Relaxed structures: In0.8125Al0.1875Sb/InSb on InSb(110)

Each layer is strained to the substrate's lattice, and an alloy is one quasirandom cell.

A superlattice of the two layers (Al6In58Sb64), relaxed in r2SCAN:
128
Lattice="9.2306 0 0 0 13.054 0 0 0 36.5825" pbc="T T T"
Sb 2.312 4.891 1.125
In 9.228 6.526 1.141
Sb 2.312 11.404 1.14
Sb 6.919 11.408 1.127
In -0.001 13.046 1.133
In 4.616 13.044 1.141
Sb 6.918 4.887 1.155
In 4.617 6.525 1.151
Sb 0.002 1.674 3.406
In 2.346 3.259 3.43
Sb 9.229 8.19 3.432
In 6.888 9.784 3.439
Sb 4.618 1.564 3.498
In 6.89 3.261 3.471
Sb 4.622 8.078 3.524
In 2.347 9.788 3.463
Al 4.632 0.031 5.701
In 9.218 0.025 5.688
Sb 2.395 4.984 5.67
Al 4.631 6.499 5.705
In 9.213 6.497 5.689
Sb 2.399 11.549 5.694
Sb 6.834 11.521 5.671
Sb 6.834 4.91 5.784
Sb 4.703 1.652 7.862
Sb 9.141 1.748 7.927
In 2.336 3.256 7.907
Al 6.892 3.264 7.923
Sb 4.615 8.097 7.863
Sb 0.001 8.197 7.93
In 2.341 9.793 7.91
In 6.891 9.787 7.904
Sb 6.911 4.812 10.13
In 4.628 0.016 10.189
In 9.215 0.023 10.187
Sb 2.314 4.885 10.208
In 4.631 6.496 10.198
In 9.21 6.501 10.195
Sb 2.315 11.438 10.201
Sb 6.914 11.413 10.207
Sb 0.002 1.669 12.487
In 2.341 3.26 12.512
In 6.893 3.261 12.506
Sb 9.224 8.175 12.487
In 2.341 9.791 12.512
In 6.892 9.784 12.512
Sb 4.618 1.571 12.555
Sb 4.626 8.076 12.558
Sb 2.395 4.988 14.747
Al 4.631 6.503 14.747
Sb 6.834 11.518 14.745
Al 4.631 0.028 14.753
In 9.217 0.023 14.767
Sb 6.835 4.913 14.82
In 9.213 6.502 14.758
Sb 2.398 11.543 14.753
Sb 4.704 1.648 16.913
Sb 4.615 8.093 16.91
Sb 9.141 1.756 17
In 2.34 3.255 16.979
Al 6.889 3.264 16.961
Sb 0 8.205 17
In 2.345 9.793 16.972
In 6.886 9.788 16.98
In 4.628 0.022 19.247
Sb 6.916 4.81 19.164
In 4.632 6.492 19.246
In 9.215 0.024 19.253
Sb 2.31 4.885 19.283
In 9.21 6.495 19.252
Sb 6.917 11.422 19.281
Sb 2.311 11.45 19.259
In 6.925 3.26 21.539
Sb 4.618 8.148 21.543
Sb 4.615 1.633 21.568
Sb 9.229 1.623 21.582
In 2.304 3.258 21.585
Sb 9.226 8.138 21.559
In 2.304 9.786 21.554
In 6.925 9.782 21.577
Sb 2.307 4.893 23.885
Sb 6.922 4.89 23.853
In 4.615 6.525 23.864
In 9.23 6.523 23.877
Sb 2.307 11.408 23.872
Sb 6.922 11.413 23.882
In 0 13.042 23.882
In 4.615 13.045 23.87
Sb 0 1.627 26.184
Sb 4.615 1.624 26.179
In 2.309 3.258 26.187
In 6.922 3.26 26.169
Sb 4.616 8.15 26.179
Sb 9.229 8.153 26.184
In 2.308 9.782 26.183
In 6.922 9.784 26.188
Sb 2.308 4.89 28.492
Sb 6.922 4.887 28.483
In -0.001 6.52 28.489
In 4.616 6.521 28.49
Sb 2.308 11.416 28.489
Sb 6.922 11.417 28.492
In 0 13.048 28.49
In 4.616 13.049 28.49
Sb 0 1.627 30.794
Sb 4.615 1.624 30.801
In 2.309 3.257 30.796
In 6.922 3.257 30.795
Sb 4.616 8.149 30.801
Sb -0.001 8.152 30.795
In 2.309 9.782 30.795
In 6.922 9.782 30.795
Sb 2.308 4.888 33.101
Sb 6.923 4.886 33.107
In 0 6.518 33.1
In 4.616 6.52 33.114
Sb 2.308 11.411 33.103
Sb 6.923 11.414 33.1
In 0.001 13.043 33.095
In 4.615 13.045 33.11
Sb 0.002 1.618 35.403
Sb 4.614 1.627 35.42
In 2.305 3.259 35.407
In 6.927 3.255 35.418
Sb 0 8.145 35.406
Sb 4.617 8.155 35.423
In 2.305 9.781 35.413
In 6.927 9.782 35.404
